Relaxed crystal structures

NbZn (P4/nmm), relaxed in r2SCAN:
{"group": "P4/nmm", "origin": 2, "cell": {"a": 3.423, "c": 5.69}, "sites": [["Nb", "2c", 0.25, 0.25, 0.6144], ["Zn", "2c", 0.25, 0.25, 0.1188]]}

Nb6Zn7 (R-3m), no spin, relaxed in r2SCAN:
{"group": "R-3m", "cell": {"a": 5.049, "c": 27.27}, "sites": [["Zn", "3a", 0, 0, 0], ["Zn", "18h", 0.8359, 0.1641, 0.2581], ["Nb", "6c", 0, 0, 0.1648], ["Nb", "6c", 0, 0, 0.3508], ["Nb", "6c", 0, 0, 0.4554]]}

TaZn (Pm-3m), relaxed in r2SCAN:
{"group": "Pm-3m", "cell": {"a": 3.155}, "sites": [["Ta", "1a", 0, 0, 0], ["Zn", "1b", 0.5, 0.5, 0.5]]}
